Relaxed crystal structures

C6H4N2S4 (P21/c), relaxed in r2SCAN+rVV10:
{"group": "P2_1/c", "cell": {"a": 3.868, "b": 10.081, "c": 11.171, "beta": 101.03}, "sites": [["C", "4e", 0.0755, 0.1254, 0.138], ["C", "4e", 0.1268, 0.1242, 0.5991], ["C", "4e", 0.2851, 0.1723, 0.2385], ["H", "4e", 0.0056, 0.5228, 0.3748], ["H", "4e", 0.4048, 0.1146, 0.3175], ["N", "4e", 0.1051, 0.0048, 0.5568], ["S", "4e", 0.0845, 0.737, 0.4779], ["S", "4e", 0.3768, 0.1595, 0.7426]]}

La2(CN2)3 (C2/c), relaxed in r2SCAN+rVV10:
{"group": "C2/c", "cell": {"a": 8.19, "b": 5.81, "c": 13.322, "beta": 106.27}, "sites": [["La", "8f", 0.198, 0.5001, 0.1038], ["C", "4a", 0, 0, 0], ["C", "8f", 0.8331, 0.4966, 0.1598], ["N", "8f", 0.9439, 0.1663, 0.0366], ["N", "8f", 0.7855, 0.3586, 0.2146], ["N", "8f", 0.8801, 0.6335, 0.1028]]}

C4H10N2S (P21/c), relaxed in r2SCAN+rVV10:
{"group": "P2_1/c", "cell": {"a": 4.841, "b": 11.53, "c": 11.12, "beta": 105.22}, "sites": [["C", "4e", 0.0071, 0.1364, 0.3275], ["C", "4e", 0.0761, 0.0939, 0.1161], ["C", "4e", 0.3164, 0.243, 0.7379], ["C", "4e", 0.3844, 0.6253, 0.8631], ["H", "4e", 0.0284, 0.644, 0.467], ["H", "4e", 0.0666, 0.5241, 0.3733], ["H", "4e", 0.0958, 0.7122, 0.1443], ["H", "4e", 0.1532, 0.5696, 0.2074], ["H", "4e", 0.1651, 0.1032, 0.4095], ["H", "4e", 0.1996, 0.6257, 0.7818], ["H", "4e", 0.272, 0.0547, 0.1029], ["H", "4e", 0.3121, 0.6353, 0.9476], ["H", "4e", 0.3642, 0.2317, 0.0604], ["H", "4e", 0.492, 0.5415, 0.8654], ["N", "4e", 0.1383, 0.1657, 0.2278], ["N", "4e", 0.4248, 0.2209, 0.6405], ["S", "4e", 0.4058, 0.1578, 0.8672]]}

C4H10N2S (P21/c), relaxed in r2SCAN+rVV10:
{"group": "P2_1/c", "cell": {"a": 9.81, "b": 8.382, "c": 7.576, "beta": 94.22}, "sites": [["S", "4e", 0.9651, 0.3274, 0.3115], ["C", "4e", 0.1182, 0.3305, 0.2222], ["C", "4e", 0.315, 0.4881, 0.1268], ["C", "4e", 0.3278, 0.6532, 0.0468], ["C", "4e", 0.4184, 0.4653, 0.2857], ["N", "4e", 0.1887, 0.1932, 0.202], ["N", "4e", 0.1757, 0.468, 0.1787], ["H", "4e", 0.1317, 0.0911, 0.2038], ["H", "4e", 0.2578, 0.1933, 0.1093], ["H", "4e", 0.1195, 0.5695, 0.1942], ["H", "4e", 0.3328, 0.3999, 0.0236], ["H", "4e", 0.4286, 0.6668, -0.0033], ["H", "4e", 0.3165, 0.745, 0.1472], ["H", "4e", 0.2492, 0.6725, 0.9391], ["H", "4e", 0.5226, 0.4855, 0.2486], ["H", "4e", 0.3969, 0.551, 0.3887], ["H", "4e", 0.4134, 0.3452, 0.3404]]}
